Relaxed surfaces of Zn3WO6 (R3)

Miller indices refer to the conventional cell with roughly a = 5.1 Å, c = 13.8 Å. A slab's termination, or an adsorbate's site, needn't be the most stable one. Unless it was free, the lattice is the bulk crystal's, which may come from another functional.

A (11-20) slab (24 O, 4 W and 12 Zn atoms), relaxed in r2SCAN with the first 15 atoms held:
40
Lattice="5.5063 0 0 0.6381 7.5312 0 0 0 24.571" pbc="T T F"
O 2.77 7.323 10.341
Zn 0.09 0.058 11.043
W 2.557 1.653 11.043
Zn 5.551 3.588 11.043
Zn 2.927 5.451 11.043
O 2.523 3.349 11.759
O 4.035 1.01 11.935
O 0.927 5.818 12.024
O 1.377 0.96 12.547
O 3.789 5.746 12.829
O 5.204 3.557 12.93
Zn 5.361 1.686 13.632
Zn 3.162 3.824 13.632
W 5.629 5.419 13.632
Zn 3.116 7.354 13.632
O 1.175 1.623 7.51
O 3.762 6.433 7.516
Zn 2.278 3.149 7.644
O 1.003 4.726 7.645
O 4.087 3.742 7.683
W 4.978 5.401 8.326
Zn 5.092 2.139 8.396
Zn 2.306 7.504 8.365
O 5.921 6.858 9.111
O 3.413 1.958 9.482
O 4.481 4.819 10.039
O 0.728 2.056 10.226
O 5.728 7.148 14.294
O 1.613 4.681 14.415
O 3.613 2.077 14.607
O 4.564 4.89 15.213
O 2.081 0.012 15.521
Zn 3.048 5.586 16.107
Zn 0.879 7.177 16.323
W 3.203 1.725 16.378
O 1.555 2.278 16.838
Zn 0.377 3.977 16.757
O 4.136 0.362 17.111
O 4.187 3.056 17.07
O 1.447 5.49 17.081

A (0001) slab (18 O, 3 W and 9 Zn atoms), relaxed in r2SCAN with the first 10 atoms held:
30
Lattice="5.1775 0 0 -2.5887 4.4838 0 0 0 27.9268" pbc="T T F"
Zn 0 2.989 11.994
O -0.702 1.332 12.878
O 1.786 3.21 12.878
O -1.084 4.425 12.878
Zn 2.589 1.495 13.186
W 0 0 14.246
O 3.569 0.101 15.138
O 0.892 1.342 15.138
O 3.305 3.041 15.138
Zn 0 2.989 15.932
Zn 0 0 7.985
O 1.831 0.16 8.272
O 4.123 1.505 8.272
O 1.812 2.818 8.272
Zn 0 2.989 8.98
W 2.589 1.495 9.477
O 3.313 0.052 10.482
O 0.978 1.589 10.482
O 3.476 2.843 10.482
Zn 0 0 11.302
Zn 2.589 1.495 16.53
O -0.829 1.711 17.508
O 1.522 2.91 17.508
O -0.693 4.346 17.508
Zn 0 0 17.86
W 0 2.989 18.894
Zn 2.589 1.495 19.728
O 0.725 1.563 19.754
O -1.598 3.074 19.754
O 0.872 4.331 19.754

A (01-15) slab (30 O, 5 W and 15 Zn atoms), relaxed in r2SCAN with the first 20 atoms held:
50
Lattice="5.1775 0 0 2.5887 8.7881 0 0 0 26.8909" pbc="T T F"
O 6.682 8.133 11.449
Zn 2.589 6.446 11.453
O 5.894 3.169 11.74
O 4.375 7.099 12.089
Zn 2.589 3.543 12.443
W 2.589 0.114 12.582
O 3.48 1.725 12.634
O 1.887 5.503 13.077
O 0.981 0.67 13.287
Zn 5.177 5.803 13.253
Zn 5.177 2.634 13.813
O 4.093 4.32 13.809
O 5.894 8.144 14.1
O 1.786 3.287 14.448
Zn 2.589 8.519 14.802
W 2.589 5.089 14.941
O 3.48 6.7 14.993
O 4.476 1.69 15.436
Zn 2.589 1.99 15.613
O 6.158 5.645 15.646
O 3.182 8.787 7.022
O 1.971 6.153 7.183
W 2.303 7.708 8.016
Zn 2.37 4.639 8.273
O 4.264 4.47 8.518
O 5.932 8.503 8.608
O 1.507 3.156 9.036
Zn 2.597 1.593 9.288
O 3.308 7.243 9.447
O 4.348 2.165 9.842
W 5.091 3.954 10.034
Zn 5.183 7.296 10.08
O 6.162 5.566 10.181
O 1.869 0.582 10.839
Zn 5.174 1.032 11.118
O 3.676 4.568 11.095
Zn 5.16 7.462 15.847
O 1.434 0.574 16.277
O 3.38 4.446 16.524
O 6.742 8.323 17.119
W 5.056 1.429 17.361
O 5.803 3.077 17.403
Zn 5.225 5.111 17.432
O 4.413 6.898 17.734
Zn 2.521 6.77 17.912
O 3.381 1.942 18.065
Zn 2.447 3.67 18.144
Zn 4.994 8.733 18.126
O 1.626 5.285 18.632
O 0.736 0.74 18.785

A (11-23) slab (30 O, 5 W and 15 Zn atoms), relaxed in r2SCAN with the first 20 atoms held:
50
Lattice="5.5063 0 0 2.4341 8.631 0 0 0 26.4841" pbc="T T F"
O 3.789 5.204 11.241
Zn 0.728 1.348 11.42
O 2.77 2.095 11.487
O 4.449 8.231 11.575
O 6.433 5.897 11.657
O 5.595 3.239 11.81
Zn 2.927 6.939 11.755
O 4.673 0.13 11.888
Zn 3.116 3.78 12.337
W 3.195 0.652 12.855
O 1.355 1.231 13.5
Zn 6.234 6.006 13.679
O 2.77 6.754 13.746
O 2.015 4.259 13.834
O 3.999 1.925 13.916
Zn 5.999 2.967 14.014
O 4.673 4.789 14.147
O 5.595 7.898 14.069
Zn 3.116 8.439 14.596
W 3.195 5.31 15.114
O 0.196 0.289 6.823
W 5.427 0.192 8.501
O 3.685 0.569 8.951
O 2.622 7.162 9.134
O 5.239 6.016 9.241
O 4.47 3.58 9.336
Zn 3.278 5.306 9.27
O 1.03 1.307 9.387
Zn 2.933 2.38 9.566
O 1.717 4.09 9.589
Zn 5.48 7.648 10.1
W 5.679 4.565 10.476
O 6.858 5.826 15.807
Zn 3.932 2.037 15.9
O 5.155 0.417 16.092
O 4.002 6.592 16.139
O 5.894 2.922 16.174
Zn 6.129 7.663 16.19
O 3.258 3.883 16.269
O 2.344 0.915 16.417
Zn 5.811 4.788 17.045
W 0.965 1.542 17.437
O 6.016 7.273 18.119
Zn 4.136 6.867 18.233
O 4.659 1.931 18.301
Zn 3.531 3.537 18.383
O 1.837 2.686 18.502
O 4.593 5.026 18.504
O 3.307 8.604 18.512
Zn 4.329 0.15 18.691
